Relaxed surfaces of BaLaN4 (C2)

Miller indices refer to the conventional cell with roughly a = 6.8 Å, b = 4.2 Å, c = 6.9 Å, beta = 104.0°. A slab's termination, or an adsorbate's site, needn't be the most stable one. Unless it was free, the lattice is the bulk crystal's, which may come from another functional.

A (10-1) slab (3 Ba, 3 La and 12 N atoms), relaxed in RPBE:
18
Lattice="4.2888 0 0 0 8.6751 0 0 0 21.5492" pbc="T T F"
N 2.343 1.967 7.817
N 1.409 2.749 7.945
Ba 4.249 8.549 8.019
N 1.384 5.931 8.122
N 2.354 6.775 8.076
La 3.852 4.44 8.245
N 3.597 4.808 10.745
N 0.267 0.254 10.796
Ba 2.1 2.1 10.775
N 0.267 3.946 10.754
La 1.777 6.437 10.775
N 3.597 8.067 10.804
La 3.852 8.435 13.305
N 1.384 6.943 13.427
Ba 4.249 4.326 13.531
N 2.354 6.1 13.473
N 1.409 1.451 13.604
N 2.343 2.233 13.732

A (10-1) slab with H added as an adsorbate (6 Ba, 1 H, 6 La and 24 N atoms), relaxed in RPBE with the first 20 atoms held:
37
Lattice="8.5776 0 0 0 8.6751 0 0 0 21.5492" pbc="T T F"
N 2.343 1.967 6.567
N 6.632 1.967 6.567
N 1.409 2.749 6.695
N 5.698 2.749 6.695
N 2.354 6.775 6.826
N 6.643 6.775 6.826
Ba 4.249 8.549 6.769
Ba 8.537 8.549 6.769
N 1.384 5.931 6.872
N 5.673 5.931 6.872
La 3.852 4.44 6.995
La 8.141 4.44 6.995
Ba 2.1 2.1 9.525
Ba 6.389 2.1 9.525
N 0.267 3.946 9.504
N 4.556 3.946 9.504
N 3.597 4.808 9.495
N 7.886 4.808 9.495
La 1.777 6.437 9.525
La 6.066 6.437 9.525
N 0.312 0.21 9.568
N 4.575 0.24 9.556
N 7.908 8.036 9.584
N 3.618 8.055 9.599
La 3.789 8.334 12.111
La 8.208 8.325 12.066
N 1.467 6.881 12.165
N 5.679 6.917 12.17
Ba 4.307 4.306 12.311
Ba 0.056 4.38 12.306
N 6.678 6.103 12.253
N 5.697 1.388 12.416
N 1.438 1.456 12.359
N 6.619 2.17 12.505
N 2.358 2.256 12.467
N 2.398 6.14 12.988
H 2.172 6.337 13.986

A (10-1) slab with OH added as an adsorbate (6 Ba, 1 H, 6 La, 24 N and 1 O atoms), relaxed in RPBE with the first 20 atoms held:
38
Lattice="8.5776 0 0 0 8.6751 0 0 0 21.5492" pbc="T T F"
N 2.343 1.967 6.567
N 6.632 1.967 6.567
N 1.409 2.749 6.695
N 5.698 2.749 6.695
N 2.354 6.775 6.826
N 6.643 6.775 6.826
Ba 4.249 8.549 6.769
Ba 8.537 8.549 6.769
N 1.384 5.931 6.872
N 5.673 5.931 6.872
La 3.852 4.44 6.995
La 8.141 4.44 6.995
Ba 2.1 2.1 9.525
Ba 6.389 2.1 9.525
N 0.267 3.946 9.504
N 4.556 3.946 9.504
N 3.597 4.808 9.495
N 7.886 4.808 9.495
La 1.777 6.437 9.525
La 6.066 6.437 9.525
N 4.541 0.247 9.604
N 0.268 0.251 9.56
N 3.601 8.09 9.607
N 7.877 8.074 9.576
N 5.735 6.929 12.144
La 8.161 8.454 12.077
N 2.315 6.058 12.184
N 6.668 6.083 12.232
N 1.361 6.895 12.16
N 1.409 1.476 12.332
Ba 4.242 4.305 12.313
Ba 8.555 4.282 12.302
N 5.733 1.486 12.392
N 2.329 2.275 12.434
N 6.664 2.275 12.432
La 3.832 8.471 12.445
O 3.727 8.297 14.631
H 3.774 8.247 15.593

A (10-1) slab with OH added as an adsorbate (6 Ba, 1 H, 6 La, 24 N and 1 O atoms), relaxed in RPBE with the first 20 atoms held:
38
Lattice="8.5776 0 0 0 8.6751 0 0 0 21.5492" pbc="T T F"
N 2.343 1.967 6.567
N 6.632 1.967 6.567
N 1.409 2.749 6.695
N 5.698 2.749 6.695
N 2.354 6.775 6.826
N 6.643 6.775 6.826
Ba 4.249 8.549 6.769
Ba 8.537 8.549 6.769
N 1.384 5.931 6.872
N 5.673 5.931 6.872
La 3.852 4.44 6.995
La 8.141 4.44 6.995
Ba 2.1 2.1 9.525
Ba 6.389 2.1 9.525
N 0.267 3.946 9.504
N 4.556 3.946 9.504
N 3.597 4.808 9.495
N 7.886 4.808 9.495
La 1.777 6.437 9.525
La 6.066 6.437 9.525
N 7.869 8.093 9.546
N 0.25 0.281 9.56
N 4.526 0.282 9.594
N 3.594 8.107 9.631
N 2.288 5.996 12.019
N 5.723 6.951 12.04
N 1.351 6.89 12.102
La 8.126 8.362 12.051
N 6.685 6.084 12.158
Ba 8.533 4.331 12.277
La 3.829 8.3 12.345
N 1.405 1.444 12.443
N 5.704 1.41 12.478
N 6.602 2.213 12.521
N 2.334 2.184 12.647
Ba 4.306 4.706 12.921
O 3.967 6.968 14.399
H 3.285 7.042 15.085

A (10-1) slab (6 Ba, 6 La and 24 N atoms), relaxed in RPBE with the first 20 atoms held:
36
Lattice="8.5776 0 0 0 8.6751 0 0 0 21.5492" pbc="T T F"
N 2.343 1.967 6.567
N 6.632 1.967 6.567
N 1.409 2.749 6.695
N 5.698 2.749 6.695
N 2.354 6.775 6.826
N 6.643 6.775 6.826
Ba 4.249 8.549 6.769
Ba 8.537 8.549 6.769
N 1.384 5.931 6.872
N 5.673 5.931 6.872
La 3.852 4.44 6.995
La 8.141 4.44 6.995
Ba 2.1 2.1 9.525
Ba 6.389 2.1 9.525
N 0.267 3.946 9.504
N 4.556 3.946 9.504
N 3.597 4.808 9.495
N 7.886 4.808 9.495
La 1.777 6.437 9.525
La 6.066 6.437 9.525
N 4.562 0.248 9.548
N 0.271 0.249 9.55
N 3.598 8.066 9.565
N 7.884 8.067 9.561
La 3.861 8.444 12.063
La 8.151 8.444 12.062
N 2.359 6.103 12.232
N 6.647 6.101 12.232
N 1.388 6.943 12.186
N 5.678 6.941 12.187
Ba 4.25 4.321 12.284
Ba 8.545 4.319 12.281
N 1.42 1.454 12.359
N 5.707 1.457 12.363
N 2.355 2.239 12.474
N 6.643 2.241 12.479

A (10-1) slab (5 Ba, 5 La and 20 N atoms), relaxed in r2SCAN:
30
Lattice="4.2163 0 0 0 8.5191 0 0 0 26.9147" pbc="T T F"
N 2.335 1.924 7.851
N 1.383 2.679 7.945
Ba 0.014 8.456 8.016
N 1.363 5.855 8.103
N 2.336 6.664 8.07
La 3.738 4.335 8.202
N 0.264 3.892 10.64
N 3.513 4.725 10.668
N 0.232 0.22 10.778
Ba 2.089 2.058 10.787
La 1.687 6.315 10.75
N 3.489 7.931 10.782
N 2.324 6.004 13.346
N 1.376 6.836 13.383
N 1.376 1.484 13.531
Ba 4.181 4.16 13.457
La 3.8 8.419 13.457
N 2.324 2.315 13.568
N 3.489 0.389 16.133
Ba 2.089 6.262 16.128
N 0.232 8.099 16.136
La 1.687 2.005 16.165
N 3.513 3.595 16.247
N 0.264 4.427 16.275
La 3.738 3.984 18.713
N 2.336 1.656 18.845
N 1.363 2.464 18.812
Ba 0.014 8.383 18.898
N 1.383 5.641 18.97
N 2.335 6.395 19.063

A (111) slab (5 Ba, 5 La and 20 N atoms), relaxed in r2SCAN with the first 8 atoms held:
30
Lattice="4.0242 0 0 0.7723 8.1166 0 0 0 29.0353" pbc="T T F"
N 3.865 0.026 12.146
N 2.479 6.23 13.893
N 2.54 2.296 14.304
Ba 4.387 4.143 14.28
N 1.599 1.474 14.399
La 4.569 8.017 14.558
N 2.428 6.163 15.143
N 4.295 4.25 16.889
N 2.053 2.29 7.904
Ba 3.974 0.089 8.327
N 2.913 6.277 8.374
N 1.996 5.478 8.513
La 4.185 3.85 8.756
N 2.014 2.051 9.159
N 3.906 0.091 10.891
N 0.715 4.3 11.284
Ba 2.562 6.144 11.327
N 3.799 3.452 11.369
La 1.965 1.884 11.544
Ba 2.184 2.154 17.276
N 0.334 0.324 17.383
N 4.184 7.615 17.472
La 2.363 6.051 17.55
N 4.24 4.174 18.138
N 2.092 2.286 19.893
Ba 0.015 0.14 20.28
N 2.936 6.502 20.316
La 4.154 4.155 20.443
N 1.99 5.675 20.371
N 2.081 2.374 21.125

A (110) slab (4 Ba, 4 La and 16 N atoms), relaxed in r2SCAN with the first 10 atoms held:
24
Lattice="4.0242 0 0 -1.4365 6.829 0 0 0 29.9335" pbc="T T F"
N 2.54 4.712 12.293
N 1.599 4.015 12.739
La -0.228 2.671 13.572
N 1.707 0.773 13.758
N 1.656 1.261 14.911
Ba 2.179 5.896 15.022
N 0.331 4.247 15.854
N -0.61 3.551 16.3
La 1.588 2.207 17.133
N 3.523 0.308 17.319
Ba -1.386 6.612 8.019
N 0.744 5.174 8.862
N -0.214 4.507 9.322
N -0.171 1.296 10.066
La 1.937 3.191 10.19
N -0.204 1.777 11.278
Ba 0.317 6.455 11.456
N 3.474 0.788 18.489
Ba 0.005 5.461 18.622
N 2.157 3.837 19.312
N 1.2 3.144 19.744
La 3.352 1.918 20.481
N -0.108 6.785 21.045
N 1.308 0.692 21.944

A (20-3) slab (10 Ba, 10 La and 40 N atoms), relaxed in r2SCAN:
60
Lattice="4.2163 0 0 0 21.8873 0 0 0 26.4051" pbc="T T F"
Ba 0.04 21.429 8.002
N 2.305 20.02 8.455
N 0.33 9.058 8.615
N 3.581 8.381 8.726
N 1.302 19.2 8.729
La 3.635 17.871 9.116
La 1.697 6.812 9.207
N 1.273 16.121 9.263
N 3.62 5.354 9.364
N 2.226 15.379 9.35
N 0.371 4.588 9.453
Ba 4.151 13.556 9.975
Ba 2.235 2.758 10.072
N 0.307 0.985 10.447
N 2.241 11.824 10.489
N 3.563 0.192 10.688
N 1.311 11.07 10.747
La 1.745 20.456 11.063
La 3.721 9.51 11.193
N 3.517 18.869 11.418
N 1.358 7.955 11.462
N 2.35 7.158 11.632
N 0.231 18.02 11.588
Ba 4.206 5.408 12.239
Ba 2.045 16.274 12.156
N 0.169 14.502 12.587
N 2.368 3.608 12.696
N 3.421 13.701 12.782
N 1.415 2.802 12.879
La 3.839 1.26 13.203
La 1.613 12.204 13.203
N 1.415 21.605 13.526
N 3.421 10.707 13.624
N 2.368 20.799 13.709
N 0.169 9.906 13.818
Ba 2.045 8.133 14.249
Ba 4.206 19 14.166
N 0.231 6.388 14.817
N 2.35 17.25 14.773
N 1.358 16.452 14.943
N 3.517 5.538 14.987
La 3.721 14.897 15.212
La 1.745 3.951 15.342
N 3.563 2.329 15.717
N 1.311 13.338 15.658
N 2.241 12.583 15.916
N 0.307 1.535 15.959
Ba 2.235 21.65 16.333
Ba 4.151 10.851 16.43
N 3.62 19.053 17.041
N 0.371 19.82 16.952
N 1.273 8.287 17.142
N 2.226 9.029 17.055
La 1.697 17.595 17.198
La 3.635 6.537 17.289
N 1.302 5.207 17.676
N 3.581 16.027 17.679
N 0.33 15.35 17.79
N 2.305 4.387 17.95
Ba 0.04 2.978 18.403
